Relaxed structures: Pmc21 AlGaN2(100) [wurtzite (11-20)] on P4/ncc Sr3SiO5(110)

4 cells of AlGaN2(100) on 1 of Sr3SiO5(110), with [001] along [1-10]; the film is strained by −0.8% and −4.1% in the plane and +1.6% along its normal. The learned potential PET-MAD placed the film on the substrate, for up to three pairs of terminations. DFT then relaxed up to 6 Å on each side of the interface, with the rest of the substrate held and the rest of the film rigid, and the same atoms of each slab alone.

The interface (48 Al, 48 Ga, 96 N, 80 O, 16 Si and 48 Sr atoms), relaxed in r2SCAN+rVV10:
336
Lattice="9.7616 0 0 0 10.7872 0 0 0 51.84" pbc="T T F"
O 6.823 2.917 6.73
O 7.824 8.396 6.72
Sr 7.28 5.255 6.906
Sr 7.367 10.729 6.898
Sr 4.749 2.405 7.23
Sr 0.114 7.836 7.228
O 4.971 10.264 7.532
O 9.662 4.803 7.552
O 9.488 0.909 7.747
O 5.175 6.287 7.733
O 3.806 4.108 8.761
O 1.08 9.508 8.775
Sr 6.672 8.075 8.934
Si 4.853 0.073 9.028
Sr 7.974 2.668 8.97
Si 4.896 5.316 8.999
Si 0.02 5.46 9.022
Si 9.753 10.717 9.011
Sr 1.767 2.731 9.108
O 8.55 6.54 9.116
Sr 3.108 8.113 9.109
O 6.092 1.139 9.163
O 1.353 6.383 9.249
O 3.524 0.998 9.268
O 6.298 4.517 9.35
O 8.35 9.922 9.359
O 4.945 9.66 10.131
O 9.683 4.288 10.155
O 4.489 6.309 10.246
O 0.391 0.925 10.259
Sr 4.915 2.737 10.822
Sr 9.722 8.127 10.82
O 2.43 2.983 11.448
Sr 7.368 5.364 11.45
O 2.448 8.368 11.447
Sr 7.269 10.756 11.45
Sr 2.449 0.073 11.474
O 7.398 2.451 11.493
Sr 2.429 5.469 11.473
O 7.244 7.842 11.485
Sr 0 2.697 12.085
Sr 4.881 8.09 12.085
O 4.632 0.995 12.621
O 5.129 4.399 12.621
O 0.248 6.388 12.621
O 9.513 9.792 12.621
O 1.274 0.995 13.646
O 8.488 4.399 13.646
O 3.607 6.388 13.646
O 6.154 9.792 13.646
Si 0 0 13.894
Si 4.881 0 13.894
Sr 3.071 2.697 13.894
Sr 6.69 2.697 13.894
Si 0 5.394 13.894
Si 4.881 5.394 13.894
Sr 1.81 8.09 13.894
Sr 7.952 8.09 13.894
O 8.488 0.995 14.143
O 1.274 4.399 14.143
O 6.154 6.388 14.143
O 3.607 9.792 14.143
O 5.129 0.995 15.168
O 4.632 4.399 15.168
O 9.513 6.388 15.168
O 0.248 9.792 15.168
Sr 0 2.697 15.704
Sr 4.881 8.09 15.704
Sr 7.321 0.075 16.335
O 2.44 2.415 16.335
O 7.321 2.979 16.335
Sr 2.44 5.318 16.335
Sr 7.321 5.469 16.335
O 2.44 7.809 16.335
O 7.321 8.372 16.335
Sr 2.44 10.712 16.335
Sr 4.881 2.697 16.965
Sr 0 8.09 16.965
O 9.513 0.995 17.502
O 0.248 4.399 17.502
O 5.129 6.388 17.502
O 4.632 9.792 17.502
O 6.154 0.995 18.527
O 3.607 4.399 18.527
O 8.488 6.388 18.527
O 1.274 9.792 18.527
Si 0 0 18.775
Si 4.881 0 18.775
Sr 1.81 2.697 18.775
Sr 7.952 2.697 18.775
Si 0 5.394 18.775
Si 4.881 5.394 18.775
Sr 3.071 8.09 18.775
Sr 6.69 8.09 18.775
O 3.607 0.995 19.023
O 6.154 4.399 19.023
O 1.274 6.388 19.023
O 8.488 9.792 19.023
O 0.248 0.995 20.049
O 9.513 4.399 20.049
O 4.632 6.388 20.049
O 5.129 9.792 20.049
Sr 4.901 2.745 20.561
Sr 9.745 8.129 20.554
Sr 2.545 0.075 21.224
O 7.27 2.533 21.2
O 2.508 2.978 21.166
Sr 2.324 5.471 21.221
O 7.381 7.928 21.193
O 2.365 8.357 21.179
Sr 7.346 5.352 21.27
Sr 7.28 10.767 21.256
Sr 9.737 2.686 21.835
Sr 4.889 8.076 21.825
O 4.868 0.978 22.21
O 0.008 6.368 22.22
O 5.035 4.232 22.997
O 9.637 9.628 23.056
O 1.344 1.015 23.393
O 8.398 4.366 23.421
O 3.516 6.36 23.413
O 6.232 9.745 23.39
Sr 3.118 2.796 23.547
O 1.202 4.36 23.547
Si 9.672 5.375 23.519
O 6.085 6.612 23.541
O 3.661 9.762 23.521
Si 4.965 10.761 23.499
O 8.54 1.213 23.59
Sr 1.776 8.167 23.584
Sr 6.639 2.59 23.739
Sr 7.993 7.979 23.662
Si 9.76 0.213 23.916
Si 4.894 5.584 23.892
O 4.939 0.963 24.768
O 9.712 6.381 24.777
Sr 0.01 2.792 25.334
Sr 4.912 8.163 25.318
Sr 2.697 0.38 25.521
O 4.773 5.454 25.54
O 0.192 0.116 25.571
Sr 2.188 5.741 25.563
O 2.356 2.741 25.858
O 2.68 8.098 25.899
Al 4.683 4.919 27.426
Al 9.512 10.374 27.408
N 5.319 3.202 27.502
N 7.7 5.085 27.544
Al 2.173 8.637 27.524
N 0.334 8.656 27.538
N 7.702 10.536 27.51
N 0.365 3.349 27.62
Al 2.235 3.272 27.565
N 5.446 8.649 27.595
N 2.877 4.981 27.663
N 2.96 10.335 27.691
Al 7.025 3.446 27.881
Al 9.427 4.96 27.925
Al 7.214 8.86 27.887
Al 4.721 10.271 27.945
N 0.339 0.5 29.053
N 2.769 2.378 29.146
Ga 4.692 2.379 29.11
N 5.221 5.864 29.073
Ga 4.698 7.703 29.139
N 2.781 7.785 29.135
Ga 2.264 0.523 29.164
Ga 7.201 0.589 29.153
N 7.701 2.428 29.239
Ga 9.624 2.358 29.178
Ga 2.305 5.916 29.175
Ga 7.123 5.986 29.159
Ga 9.642 7.815 29.157
N 5.28 0.547 29.28
N 0.368 5.953 29.256
N 7.711 7.799 29.267
Al 4.716 5.048 30.734
Al 9.612 10.455 30.725
N 0.424 3.288 30.783
Al 2.287 3.252 30.761
N 5.289 3.275 30.753
Al 7.146 3.271 30.824
N 2.863 5.026 30.792
N 7.73 5.045 30.772
Al 9.596 5.065 30.828
Al 2.292 8.647 30.756
N 0.438 8.693 30.783
N 5.288 8.664 30.756
Al 7.155 8.666 30.828
N 2.858 10.427 30.788
N 7.751 10.434 30.769
Al 4.715 10.452 30.837
N 0.346 0.513 32.349
N 5.232 5.901 32.349
Ga 2.27 0.55 32.374
N 5.247 0.523 32.396
Ga 7.173 0.555 32.371
N 2.792 2.407 32.368
Ga 4.715 2.38 32.365
N 7.68 2.412 32.387
Ga 9.608 2.372 32.374
N 0.357 5.921 32.392
Ga 2.285 5.943 32.373
Ga 7.154 5.95 32.376
N 2.794 7.803 32.367
Ga 4.714 7.759 32.371
N 7.681 7.804 32.391
Ga 9.611 7.782 32.367
N 0.422 3.285 33.968
Al 2.281 3.261 33.969
N 5.303 3.285 33.968
Al 7.162 3.261 33.969
N 2.861 5.038 33.969
N 7.742 5.038 33.969
Al 4.719 5.061 33.968
Al 9.6 5.061 33.968
N 0.422 8.679 33.968
Al 2.281 8.655 33.969
N 5.303 8.679 33.968
Al 7.162 8.655 33.969
N 2.861 10.431 33.969
N 7.742 10.431 33.969
Al 4.719 10.455 33.968
Al 9.6 10.455 33.968
N 0.351 0.52 35.565
N 5.232 0.52 35.565
Ga 2.277 0.554 35.565
Ga 7.158 0.554 35.565
N 2.792 2.409 35.565
Ga 4.718 2.375 35.564
N 7.673 2.409 35.565
Ga 9.599 2.375 35.564
N 0.351 5.914 35.565
Ga 2.277 5.948 35.565
N 5.232 5.914 35.565
Ga 7.158 5.948 35.565
N 2.792 7.802 35.565
Ga 4.718 7.769 35.564
N 7.673 7.802 35.565
Ga 9.599 7.769 35.564
N 0.422 3.285 37.16
Al 2.281 3.261 37.161
N 5.303 3.285 37.16
Al 7.162 3.261 37.161
N 2.861 5.038 37.161
N 7.742 5.038 37.161
Al 4.719 5.061 37.161
Al 9.6 5.061 37.161
N 0.422 8.679 37.16
Al 2.281 8.655 37.161
N 5.303 8.679 37.16
Al 7.162 8.655 37.161
N 2.861 10.431 37.161
N 7.742 10.431 37.161
Al 4.719 10.455 37.161
Al 9.6 10.455 37.161
N 0.351 0.52 38.757
N 5.232 0.52 38.757
Ga 2.277 0.554 38.758
Ga 7.158 0.554 38.758
N 2.792 2.409 38.757
Ga 4.718 2.375 38.757
N 7.673 2.409 38.757
Ga 9.599 2.375 38.757
N 0.351 5.914 38.757
Ga 2.277 5.948 38.758
N 5.232 5.914 38.757
Ga 7.158 5.948 38.758
N 2.792 7.802 38.757
Ga 4.718 7.769 38.757
N 7.673 7.802 38.757
Ga 9.599 7.769 38.757
N 0.417 3.288 40.347
Al 2.277 3.262 40.348
N 5.297 3.288 40.347
Al 7.157 3.262 40.348
N 2.856 5.033 40.348
N 7.737 5.033 40.348
Al 4.716 5.06 40.347
Al 9.597 5.06 40.347
N 0.417 8.682 40.347
Al 2.277 8.655 40.348
N 5.297 8.682 40.347
Al 7.157 8.655 40.348
N 2.856 10.427 40.348
N 7.737 10.427 40.348
Al 4.716 10.453 40.347
Al 9.597 10.453 40.347
N 0.349 0.507 41.949
N 5.23 0.507 41.949
Ga 2.276 0.56 41.924
Ga 7.157 0.56 41.924
N 2.789 2.421 41.949
Ga 4.717 2.367 41.924
N 7.67 2.421 41.949
Ga 9.598 2.367 41.924
N 0.349 5.901 41.949
N 5.23 5.901 41.949
Ga 2.276 5.954 41.924
Ga 7.157 5.954 41.924
N 2.789 7.814 41.949
Ga 4.717 7.761 41.924
N 7.67 7.814 41.949
Ga 9.598 7.761 41.924
N 0.423 3.283 43.537
N 5.303 3.283 43.537
N 2.861 5.038 43.537
N 7.742 5.038 43.537
N 0.423 8.676 43.537
N 5.303 8.676 43.537
N 2.861 10.431 43.537
N 7.742 10.431 43.537
Al 2.277 3.278 43.567
Al 7.158 3.278 43.567
Al 4.716 5.042 43.567
Al 9.597 5.042 43.567
Al 2.277 8.672 43.567
Al 7.158 8.672 43.567
Al 4.716 10.436 43.567
Al 9.597 10.436 43.567
Ga 2.167 0.712 44.947
Ga 7.048 0.712 44.947
Ga 4.607 2.214 44.946
Ga 9.488 2.214 44.946
Ga 2.167 6.106 44.947
Ga 7.048 6.106 44.947
Ga 4.607 7.607 44.946
Ga 9.488 7.607 44.946
N 0.363 0.488 45.132
N 5.244 0.488 45.132
N 2.805 2.439 45.134
N 7.685 2.439 45.134
N 0.363 5.882 45.132
N 5.244 5.882 45.132
N 2.805 7.832 45.134
N 7.685 7.832 45.134

The strained slab of Pmc21 AlGaN2(100) [wurtzite (11-20)] alone (48 Al, 48 Ga and 96 N atoms), relaxed in r2SCAN+rVV10:
192
Lattice="9.7616 0 0 0 10.7872 0 0 0 30.72" pbc="T T F"
N 0.431 3.249 6.561
N 5.312 3.249 6.561
N 2.872 5.067 6.561
N 7.752 5.067 6.561
N 0.431 8.643 6.561
N 5.312 8.643 6.561
N 2.872 10.461 6.561
N 7.753 10.461 6.561
Al 2.189 3.42 6.78
Al 7.07 3.42 6.78
Al 4.629 4.896 6.78
Al 9.51 4.896 6.78
Al 2.189 8.814 6.78
Al 7.07 8.814 6.78
Al 4.629 10.29 6.78
Al 9.51 10.29 6.78
Ga 2.29 0.564 8.148
Ga 7.171 0.564 8.148
Ga 4.73 2.36 8.148
Ga 9.611 2.36 8.148
Ga 2.29 5.957 8.148
Ga 7.17 5.957 8.148
Ga 4.73 7.753 8.148
Ga 9.611 7.753 8.148
N 0.365 0.51 8.204
N 5.245 0.51 8.204
N 2.805 2.413 8.204
N 7.686 2.413 8.204
N 0.364 5.904 8.204
N 5.245 5.904 8.204
N 2.805 7.807 8.204
N 7.686 7.807 8.204
N 0.418 3.276 9.785
Al 2.279 3.265 9.808
N 5.299 3.276 9.785
Al 7.16 3.265 9.808
N 2.858 5.042 9.785
N 7.739 5.041 9.785
Al 4.719 5.052 9.808
Al 9.6 5.052 9.808
N 0.418 8.669 9.784
Al 2.279 8.659 9.808
N 5.299 8.669 9.785
Al 7.16 8.659 9.808
N 2.858 10.435 9.785
Al 4.719 10.445 9.808
N 7.739 10.435 9.785
Al 9.6 10.445 9.808
N 0.355 0.515 11.391
N 5.235 0.515 11.391
Ga 2.28 0.551 11.383
Ga 7.16 0.551 11.383
N 2.796 2.409 11.391
Ga 4.721 2.373 11.383
N 7.676 2.409 11.391
Ga 9.602 2.373 11.383
N 0.355 5.909 11.391
Ga 2.28 5.945 11.383
N 5.235 5.909 11.391
Ga 7.16 5.945 11.383
N 2.796 7.802 11.391
Ga 4.721 7.766 11.383
N 7.676 7.802 11.391
Ga 9.602 7.766 11.383
N 0.42 3.283 12.982
Al 2.279 3.259 12.982
N 5.301 3.283 12.982
Al 7.16 3.259 12.982
N 2.859 5.035 12.983
N 7.74 5.035 12.983
Al 4.717 5.059 12.982
Al 9.598 5.059 12.982
N 0.42 8.676 12.982
Al 2.279 8.652 12.982
N 5.301 8.676 12.982
Al 7.16 8.652 12.982
N 2.859 10.429 12.983
N 7.74 10.429 12.983
Al 4.717 10.452 12.982
Al 9.598 10.452 12.982
N 0.349 0.518 14.578
N 5.23 0.518 14.578
Ga 2.276 0.551 14.579
Ga 7.156 0.551 14.579
N 2.79 2.406 14.579
Ga 4.716 2.373 14.578
N 7.671 2.406 14.579
Ga 9.597 2.373 14.578
N 0.349 5.911 14.578
Ga 2.276 5.945 14.579
N 5.23 5.911 14.578
Ga 7.156 5.945 14.579
N 2.79 7.8 14.579
Ga 4.716 7.766 14.578
N 7.671 7.8 14.579
Ga 9.597 7.766 14.578
N 0.42 3.283 16.174
Al 2.279 3.259 16.174
N 5.301 3.283 16.174
Al 7.16 3.259 16.174
N 2.859 5.035 16.175
N 7.74 5.035 16.175
Al 4.717 5.059 16.174
Al 9.598 5.059 16.174
N 0.42 8.676 16.174
Al 2.279 8.652 16.174
N 5.301 8.676 16.174
Al 7.16 8.652 16.174
N 2.859 10.429 16.175
N 7.74 10.429 16.175
Al 4.717 10.452 16.174
Al 9.598 10.452 16.174
N 0.349 0.518 17.77
N 5.23 0.518 17.77
Ga 2.276 0.551 17.771
Ga 7.156 0.551 17.771
N 2.79 2.406 17.771
Ga 4.716 2.373 17.77
N 7.671 2.406 17.771
Ga 9.597 2.373 17.77
N 0.349 5.911 17.77
Ga 2.276 5.945 17.771
N 5.23 5.911 17.77
Ga 7.156 5.945 17.771
N 2.79 7.8 17.771
Ga 4.716 7.766 17.77
N 7.671 7.8 17.771
Ga 9.597 7.766 17.77
N 0.414 3.286 19.361
Al 2.275 3.259 19.361
N 5.295 3.286 19.361
Al 7.155 3.259 19.361
N 2.854 5.031 19.361
N 7.735 5.031 19.361
Al 4.714 5.057 19.361
Al 9.595 5.057 19.361
N 0.414 8.68 19.361
Al 2.275 8.653 19.361
N 5.295 8.68 19.361
Al 7.155 8.653 19.361
N 2.854 10.424 19.361
N 7.735 10.424 19.361
Al 4.714 10.451 19.361
Al 9.595 10.451 19.361
Ga 2.274 0.558 20.938
Ga 7.155 0.558 20.938
Ga 4.715 2.365 20.937
Ga 9.595 2.365 20.937
Ga 2.274 5.952 20.938
Ga 7.155 5.952 20.938
Ga 4.715 7.758 20.937
Ga 9.595 7.758 20.937
N 0.347 0.504 20.962
N 5.228 0.504 20.962
N 2.788 2.418 20.963
N 7.668 2.418 20.963
N 0.347 5.898 20.962
N 5.228 5.898 20.962
N 2.788 7.812 20.963
N 7.668 7.812 20.963
N 0.42 3.28 22.55
Al 2.276 3.276 22.58
N 5.301 3.28 22.55
Al 7.156 3.276 22.58
N 2.859 5.035 22.551
Al 4.714 5.04 22.58
N 7.74 5.035 22.551
Al 9.595 5.04 22.58
N 0.42 8.674 22.55
Al 2.276 8.669 22.58
N 5.301 8.674 22.55
Al 7.156 8.669 22.58
N 2.859 10.429 22.551
Al 4.714 10.433 22.58
N 7.74 10.429 22.551
Al 9.595 10.433 22.58
Ga 2.165 0.71 23.961
Ga 7.046 0.71 23.961
Ga 4.606 2.211 23.96
Ga 9.486 2.211 23.96
Ga 2.165 6.104 23.961
Ga 7.046 6.104 23.961
Ga 4.606 7.605 23.96
Ga 9.486 7.605 23.96
N 0.361 0.485 24.146
N 5.242 0.485 24.146
N 2.803 2.436 24.147
N 7.683 2.436 24.147
N 0.361 5.879 24.146
N 5.242 5.879 24.146
N 2.803 7.83 24.147
N 7.683 7.83 24.147

The interface (48 Al, 48 Ga, 96 N, 80 O, 16 Si and 48 Sr atoms), relaxed in r2SCAN+rVV10:
336
Lattice="9.7616 0 0 0 10.7872 0 0 0 53.76" pbc="T T F"
Sr 5.077 8.151 7.134
O 7.12 8.698 7.524
O 7.098 2.834 7.666
Sr 7.771 0.193 7.815
Sr 7.636 5.139 7.971
Sr 4.956 2.614 8.304
O 5.276 6.203 8.539
O 4.321 9.67 8.734
O 0.051 0.911 8.84
O 0.006 4.439 8.873
O 6.069 0.807 9.514
O 3.73 4.256 9.71
Si 4.945 5.325 9.904
Si 4.733 10.724 9.923
Sr 6.831 8.172 10.05
Sr 8.052 2.581 10.11
Sr 1.747 2.79 10.062
O 8.455 6.396 10.11
Si 0.106 0.001 10.186
O 3.62 1.11 10.201
O 6.244 4.34 10.187
Si 9.751 5.402 10.181
Sr 2.94 8.051 10.204
O 1.29 9.719 10.369
O 8.436 10.006 10.376
O 1.313 6.277 10.494
O 4.702 6.388 11.119
O 5.005 9.794 11.244
O 0.271 1.13 11.372
O 9.517 4.33 11.409
Sr 9.745 8.091 11.84
Sr 4.853 2.706 11.861
Sr 7.34 5.355 12.437
Sr 2.423 0.048 12.461
O 7.274 2.366 12.465
O 2.456 3 12.483
O 7.282 7.873 12.516
Sr 2.447 5.46 12.569
O 2.506 8.277 12.57
Sr 7.285 10.704 12.551
Sr 0 2.697 13.134
Sr 4.881 8.09 13.134
O 4.632 0.995 13.67
O 5.129 4.399 13.67
O 0.248 6.388 13.67
O 9.513 9.792 13.67
O 1.274 0.995 14.695
O 8.488 4.399 14.695
O 3.607 6.388 14.695
O 6.154 9.792 14.695
Si 0 0 14.944
Si 4.881 0 14.944
Sr 3.071 2.697 14.944
Sr 6.69 2.697 14.944
Si 0 5.394 14.944
Si 4.881 5.394 14.944
Sr 1.81 8.09 14.944
Sr 7.952 8.09 14.944
O 8.488 0.995 15.192
O 1.274 4.399 15.192
O 6.154 6.388 15.192
O 3.607 9.792 15.192
O 5.129 0.995 16.217
O 4.632 4.399 16.217
O 9.513 6.388 16.217
O 0.248 9.792 16.217
Sr 0 2.697 16.754
Sr 4.881 8.09 16.754
Sr 7.321 0.075 17.384
O 2.44 2.415 17.384
O 7.321 2.979 17.384
Sr 2.44 5.318 17.384
Sr 7.321 5.469 17.384
O 2.44 7.809 17.384
O 7.321 8.372 17.384
Sr 2.44 10.712 17.384
Sr 4.881 2.697 18.015
Sr 0 8.09 18.015
O 9.513 0.995 18.551
O 0.248 4.399 18.551
O 5.129 6.388 18.551
O 4.632 9.792 18.551
O 6.154 0.995 19.576
O 3.607 4.399 19.576
O 8.488 6.388 19.576
O 1.274 9.792 19.576
Si 0 0 19.825
Si 4.881 0 19.825
Sr 1.81 2.697 19.825
Sr 7.952 2.697 19.825
Si 0 5.394 19.825
Si 4.881 5.394 19.825
Sr 3.071 8.09 19.825
Sr 6.69 8.09 19.825
O 3.607 0.995 20.073
O 6.154 4.399 20.073
O 1.274 6.388 20.073
O 8.488 9.792 20.073
O 0.248 0.995 21.098
O 9.513 4.399 21.098
O 4.632 6.388 21.098
O 5.129 9.792 21.098
Sr 0.028 8.064 21.517
Sr 4.88 2.72 21.581
Sr 7.206 0.026 22.177
O 7.436 7.985 22.195
O 2.331 8.476 22.21
Sr 2.587 0.181 22.323
O 7.333 2.513 22.288
O 2.434 2.84 22.273
Sr 2.426 5.324 22.269
Sr 7.285 5.296 22.282
Sr 4.859 8.118 22.91
Sr 0.001 2.683 22.995
O 4.845 1.075 23.321
O 4.95 4.294 23.354
O 0.169 6.495 23.395
O 3.509 6.341 24.343
O 6.116 6.421 24.307
O 6.305 9.89 24.295
O 8.485 4.497 24.519
Si 4.871 5.434 24.537
Sr 7.789 7.994 24.496
Sr 1.931 8.143 24.533
O 3.685 9.795 24.515
Si 4.983 0.003 24.568
Si 0.04 5.448 24.643
Sr 6.593 2.735 24.74
O 1.295 4.389 24.691
Sr 3.203 2.749 24.81
O 9.611 9.652 24.836
O 1.431 1.005 24.864
O 8.645 1.465 25.038
Si 0.02 0.384 25.412
O 4.908 0.964 25.871
O 4.766 4.564 25.89
O 0.121 6.377 25.99
Sr -0.001 3.141 26.672
Sr 2.649 5.479 26.733
Sr 2.881 10.715 26.836
O 0.139 0.261 27.091
Sr 9.708 8.549 27.102
O 2.24 3.12 27.337
O 2.23 8.398 27.339
Al 0.301 0.756 28.943
Al 2.749 2.481 28.928
N 9.31 2.466 29.012
Al 2.732 7.83 28.968
N 4.569 7.781 29.048
N 6.959 0.563 29.052
N 2.121 0.718 29.058
N 4.588 2.451 29.054
N 6.955 5.916 29.087
N 2.055 6.064 29.082
N 9.266 7.753 29.241
Al 5.213 0.809 29.323
Al 7.564 2.229 29.346
Al 5.199 6.131 29.324
Al 0.313 6.166 29.432
Al 7.51 7.572 29.457
Ga 0.245 3.275 30.622
N 2.159 3.276 30.615
N 2.16 8.682 30.613
Ga 7.553 10.489 30.643
Ga 2.632 10.581 30.61
N 9.48 10.604 30.566
Ga 5.059 3.297 30.667
Ga 2.643 5.131 30.657
Ga 7.532 5.057 30.703
N 4.563 5.153 30.732
Ga 5.04 8.703 30.658
Ga 0.246 8.764 30.702
N 4.565 10.556 30.699
N 6.993 3.241 30.759
N 9.45 5.12 30.769
N 6.969 8.669 30.786
Al 0.217 0.625 32.237
Al 2.648 2.42 32.238
Al 2.648 7.826 32.248
N 2.069 0.643 32.267
Al 5.095 0.615 32.303
N 6.964 0.622 32.278
N 4.507 2.385 32.293
Al 7.542 2.394 32.33
N 9.401 2.394 32.26
Al 0.215 6.017 32.344
N 2.067 6.048 32.28
Al 5.088 6.021 32.321
N 6.955 6.031 32.298
N 4.504 7.79 32.289
N 9.401 7.805 32.295
Al 7.535 7.808 32.352
Ga 0.222 3.289 33.869
N 2.143 3.263 33.863
Ga 5.082 3.296 33.877
N 7.013 3.261 33.895
Ga 2.65 5.126 33.874
Ga 7.53 5.113 33.892
N 9.453 5.149 33.903
N 4.575 5.157 33.893
Ga 0.226 8.711 33.892
N 2.145 8.664 33.869
Ga 5.079 8.701 33.881
N 7.008 8.667 33.91
Ga 2.646 10.531 33.864
Ga 7.538 10.518 33.882
N 4.574 10.556 33.887
N 9.463 10.567 33.857
Al 0.211 0.617 35.478
N 2.07 0.641 35.477
Al 5.092 0.617 35.478
N 6.95 0.641 35.477
Al 2.654 2.417 35.477
N 4.512 2.393 35.478
Al 7.534 2.417 35.477
N 9.393 2.393 35.478
Al 0.211 6.011 35.478
N 2.07 6.035 35.477
Al 5.092 6.011 35.478
N 6.95 6.035 35.477
Al 2.654 7.811 35.477
N 4.512 7.787 35.478
Al 7.534 7.811 35.477
N 9.393 7.787 35.478
Ga 0.215 3.303 37.074
N 2.141 3.27 37.074
Ga 5.095 3.303 37.074
N 7.021 3.27 37.074
Ga 2.655 5.125 37.073
Ga 7.536 5.125 37.073
N 4.581 5.158 37.074
N 9.461 5.158 37.074
Ga 0.215 8.697 37.074
N 2.141 8.663 37.074
Ga 5.095 8.697 37.074
N 7.021 8.663 37.074
Ga 2.655 10.518 37.073
Ga 7.536 10.518 37.073
N 4.581 10.552 37.074
N 9.461 10.552 37.074
Al 0.211 0.617 38.67
N 2.07 0.641 38.67
Al 5.092 0.617 38.67
N 6.95 0.641 38.67
Al 2.654 2.417 38.67
N 4.512 2.393 38.67
Al 7.534 2.417 38.67
N 9.393 2.393 38.67
Al 0.211 6.011 38.67
N 2.07 6.035 38.67
Al 5.092 6.011 38.67
N 6.95 6.035 38.67
Al 2.654 7.811 38.67
N 4.512 7.787 38.67
Al 7.534 7.811 38.67
N 9.393 7.787 38.67
Ga 0.215 3.303 40.267
N 2.141 3.27 40.266
Ga 5.095 3.303 40.267
N 7.021 3.27 40.266
Ga 2.655 5.125 40.266
Ga 7.536 5.125 40.266
N 4.581 5.158 40.267
N 9.461 5.158 40.267
Ga 0.215 8.697 40.267
N 2.141 8.663 40.266
Ga 5.095 8.697 40.267
N 7.021 8.663 40.266
Ga 2.655 10.518 40.266
Ga 7.536 10.518 40.266
N 4.581 10.552 40.267
N 9.461 10.552 40.267
Al 0.215 0.617 41.857
N 2.076 0.644 41.856
Al 5.096 0.617 41.857
N 6.956 0.644 41.856
Al 2.657 2.416 41.857
N 4.517 2.389 41.857
Al 7.538 2.416 41.857
N 9.398 2.389 41.857
Al 0.215 6.011 41.857
N 2.076 6.038 41.856
Al 5.096 6.011 41.857
N 6.956 6.038 41.856
Al 2.657 7.809 41.857
N 4.517 7.783 41.857
Al 7.538 7.809 41.857
N 9.398 7.783 41.857
Ga 0.216 3.31 43.433
Ga 5.097 3.31 43.433
Ga 2.656 5.117 43.433
Ga 7.537 5.117 43.433
Ga 0.216 8.703 43.433
Ga 5.097 8.703 43.433
Ga 2.656 10.51 43.433
Ga 7.537 10.51 43.433
N 2.143 3.256 43.458
N 7.024 3.256 43.458
N 4.583 5.17 43.458
N 9.464 5.17 43.458
N 2.143 8.65 43.458
N 7.024 8.65 43.458
N 4.583 10.564 43.458
N 9.464 10.564 43.458
N 2.07 0.638 45.046
N 6.95 0.638 45.046
N 4.511 2.394 45.046
N 9.392 2.394 45.046
N 2.07 6.032 45.046
N 6.95 6.032 45.046
N 4.511 7.787 45.046
N 9.392 7.787 45.046
Al 0.214 0.634 45.076
Al 5.095 0.634 45.076
Al 2.656 2.398 45.076
Al 7.537 2.398 45.076
Al 0.214 6.027 45.076
Al 5.095 6.027 45.076
Al 2.656 7.792 45.076
Al 7.537 7.792 45.076
Ga 0.325 3.462 46.456
Ga 5.206 3.462 46.456
Ga 2.765 4.963 46.456
Ga 7.646 4.963 46.456
Ga 0.325 8.855 46.456
Ga 5.206 8.855 46.456
Ga 2.765 10.357 46.456
Ga 7.646 10.357 46.456
N 2.129 3.237 46.641
N 7.01 3.237 46.641
N 4.568 5.188 46.643
N 9.449 5.188 46.643
N 2.129 8.631 46.641
N 7.01 8.631 46.641
N 4.568 10.582 46.643
N 9.449 10.582 46.643
